Relaxed surfaces of ZnSiO3 (R-3)

Miller indices refer to the conventional cell with roughly a = 4.8 Å, c = 13.8 Å. A slab's termination, or an adsorbate's site, needn't be the most stable one. Unless it was free, the lattice is the bulk crystal's, which may come from another functional.

A (0001) slab (12 O, 4 Si and 4 Zn atoms), relaxed in RPBE:
20
Lattice="4.8399 0 0 -2.4199 4.1914 0 0 0 22.3168" pbc="T T F"
Zn 0 0 7.357
O 2.981 0.01 7.772
O 0.938 1.605 7.772
O 3.341 2.576 7.772
Si 0 2.794 8.726
Si 2.42 1.397 8.804
O -0.885 1.588 9.785
O 1.487 2.631 9.785
O -0.602 4.164 9.785
Zn 0 0 10.652
Zn 0 2.794 11.665
O 3.353 0.164 12.531
O 0.885 1.206 12.531
O 3.022 2.822 12.531
Si 2.42 1.397 13.513
Si 0 0 13.591
O 1.499 0.218 14.545
O 3.902 1.189 14.545
O 1.859 2.784 14.545
Zn 0 2.794 14.96

A (0001) slab with H added as an adsorbate (1 H, 36 O, 12 Si and 12 Zn atoms, net moment 1 μB), relaxed in RPBE with the first 33 atoms held:
61
Lattice="0 8.3829 0 -7.2598 4.1914 0 0 0 22.3168" pbc="T T F"
Zn 0 0 6.107
Zn -2.42 4.191 6.107
Zn -4.84 8.383 6.107
O -1.499 2.576 6.522
O -4.279 4.201 6.522
O -6.322 5.797 6.522
O -1.482 5.797 6.522
O -3.919 6.768 6.522
O -6.699 8.393 6.522
O -1.859 8.393 6.522
O -3.902 9.988 6.522
O -6.339 10.959 6.522
Si -4.84 2.794 7.476
Si 0 2.794 7.476
Si -2.42 6.986 7.476
Si -2.42 1.397 7.554
Si -4.84 5.589 7.554
Si 0 5.589 7.554
O -0.885 1.588 8.535
O -3.353 2.631 8.535
O -5.442 4.164 8.535
O -0.602 4.164 8.535
O -3.305 5.78 8.535
O -5.773 6.822 8.535
O -0.933 6.822 8.535
O -3.022 8.355 8.535
O -5.725 9.971 8.535
Zn 0 0 9.402
Zn -2.42 4.191 9.402
Zn -4.84 8.383 9.402
Zn -4.84 2.794 10.415
Zn 0 2.794 10.415
Zn -2.42 6.986 10.415
O -1.824 2.837 11.263
O -3.925 4.376 11.274
O -6.368 5.381 11.309
O -1.548 5.409 11.292
O -4.249 7.033 11.266
O -6.347 8.55 11.273
O -1.509 8.566 11.274
O -3.963 9.581 11.25
O -6.675 11.229 11.283
Si -2.451 1.429 12.249
Si -4.813 5.625 12.213
Si -4.869 8.415 12.331
Si -0.054 8.373 12.312
Si -7.259 9.798 12.282
Si -2.452 4.191 12.352
O -0.928 1.192 13.292
O -3.013 2.777 13.252
O -5.733 4.341 13.305
O -0.951 4.437 13.309
O -3.383 5.401 13.288
O -5.42 6.959 13.281
O -0.585 6.996 13.295
O -3.363 8.617 13.295
O -5.776 9.588 13.264
Zn -0.032 2.837 13.68
Zn -2.441 6.997 13.724
H -5.834 4.62 14.229
Zn -4.578 10.709 14.485

A (0001) slab (36 O, 12 Si and 12 Zn atoms), relaxed in RPBE with the first 33 atoms held:
60
Lattice="0 8.3829 0 -7.2598 4.1914 0 0 0 22.3168" pbc="T T F"
Zn 0 0 6.107
Zn -2.42 4.191 6.107
Zn -4.84 8.383 6.107
O -1.499 2.576 6.522
O -4.279 4.201 6.522
O -6.322 5.797 6.522
O -1.482 5.797 6.522
O -3.919 6.768 6.522
O -6.699 8.393 6.522
O -1.859 8.393 6.522
O -3.902 9.988 6.522
O -6.339 10.959 6.522
Si -4.84 2.794 7.476
Si 0 2.794 7.476
Si -2.42 6.986 7.476
Si -2.42 1.397 7.554
Si -4.84 5.589 7.554
Si 0 5.589 7.554
O -0.885 1.588 8.535
O -3.353 2.631 8.535
O -5.442 4.164 8.535
O -0.602 4.164 8.535
O -3.305 5.78 8.535
O -5.773 6.822 8.535
O -0.933 6.822 8.535
O -3.022 8.355 8.535
O -5.725 9.971 8.535
Zn 0 0 9.402
Zn -2.42 4.191 9.402
Zn -4.84 8.383 9.402
Zn -4.84 2.794 10.415
Zn 0 2.794 10.415
Zn -2.42 6.986 10.415
O -1.817 2.819 11.282
O -3.904 4.353 11.28
O -6.373 5.395 11.281
O -1.533 5.395 11.281
O -4.237 7.011 11.281
O -6.324 8.544 11.281
O -1.485 8.545 11.281
O -3.953 9.587 11.282
O -6.657 11.202 11.281
Si -2.418 4.189 12.34
Si -4.838 5.585 12.262
Si -4.838 8.38 12.341
Si -7.258 9.777 12.262
Si -2.418 9.777 12.262
Si -7.257 12.571 12.341
O -0.936 1.186 13.295
O -2.978 2.782 13.295
O -5.758 4.405 13.294
O -0.919 4.406 13.294
O -3.356 5.377 13.294
O -5.399 6.973 13.295
O -0.559 6.973 13.295
O -3.339 8.598 13.295
O -5.776 9.569 13.295
Zn -7.258 6.982 13.709
Zn -2.418 6.983 13.709
Zn -4.837 11.172 13.714
